Relaxed structures: In0.3125Ga0.6875As/GaAs0.875Sb0.125 on In0.375Al0.625As(001)

Each layer is strained to the substrate's lattice, and an alloy is one quasirandom cell.

A superlattice of the two layers (As45Ga39In9Sb3), relaxed in r2SCAN:
96
Lattice="8.235 0 0 0 8.235 0 0 0 34.0921" pbc="T T T"
Ga 4.082 4.142 0.74
In 0.027 4.151 0.754
In 0.065 8.2 0.794
In 4.055 8.223 0.776
As 6.075 4.213 2.175
As 2.15 4.122 2.3
As 6.173 8.141 2.267
As 2.066 0.003 2.443
Ga 2.078 2.091 3.748
In 6.161 2.081 3.689
Ga 2.079 6.15 3.735
Ga 6.154 6.158 3.665
As 4.145 6.169 5.092
As 8.207 6.154 5.06
As 0.079 2.072 5.174
As 4.041 2.062 5.202
Ga 4.125 4.149 6.502
Ga 8.229 4.147 6.495
Ga 4.122 8.199 6.499
Ga 8.23 8.197 6.493
As 2.059 4.217 7.823
As 2.07 8.133 7.845
As 6.162 0.001 7.905
As 6.176 4.115 7.882
In 2.079 2.072 9.302
Ga 6.16 2.078 9.292
Ga 2.074 6.159 9.276
Ga 6.161 6.157 9.275
As 0.008 6.169 10.594
As 8.133 2.059 10.718
As 4.108 6.087 10.679
As 4.222 2.159 10.802
In 0.005 4.158 12.24
Ga 4.123 4.164 12.23
In 4.136 8.2 12.219
In 8.224 8.188 12.226
As 2.159 4.12 13.742
As 6.083 4.241 13.705
As 2.065 0.003 13.788
As 6.178 8.119 13.806
Ga 2.081 2.054 15.142
Ga 2.085 6.184 15.136
In 6.162 2.089 15.18
Ga 6.156 6.153 15.225
As 0.037 6.168 16.539
As 4.004 2.044 16.644
As 0.119 2.062 16.607
As 4.084 6.189 16.578
Ga 0.122 4.133 17.931
Ga 3.998 4.133 17.936
Ga 0.037 8.216 17.968
Ga 4.088 8.217 18.004
As 6.183 8.231 19.345
As 2.061 4.138 19.418
Sb 6.177 4.122 19.351
As 2.056 8.214 19.402
Ga 6.171 1.969 20.803
Ga 2.065 2.05 20.76
Ga 2.057 6.184 20.806
Ga 6.179 6.267 20.822
As 0.007 2.041 22.13
As 4.111 2.04 22.172
As 0.002 6.192 22.184
As 4.117 6.193 22.187
Ga 0.009 0.025 23.529
Ga 4.123 4.115 23.547
Ga 8.23 4.091 23.507
Ga 4.11 0.002 23.565
As 2.039 0.017 24.897
As 6.197 0.016 24.91
As 2.036 4.101 24.903
As 6.199 4.099 24.912
Ga 1.971 6.195 26.228
Ga 2.047 2.039 26.299
Ga 6.185 2.055 26.323
Ga 6.274 6.177 26.254
As 0.012 2.037 27.701
As 4.102 2.035 27.68
As 0.019 6.2 27.706
Sb 4.108 6.188 27.697
Ga 0.077 4.11 29.032
Ga 0.001 0.012 29.148
Ga 4.018 4.009 29.102
Ga 4.117 0.095 29.185
As 2.065 0.03 30.545
As 2.034 4.089 30.509
Sb 6.181 4.099 30.529
As 6.167 0.031 30.573
Ga 2.049 2.072 31.946
Ga 2.072 6.166 31.866
Ga 6.179 1.995 32.046
Ga 6.145 6.252 31.988
As 0.035 6.196 33.239
As 0.025 2.039 33.335
As 4.064 6.108 33.333
As 4.086 2.139 33.378
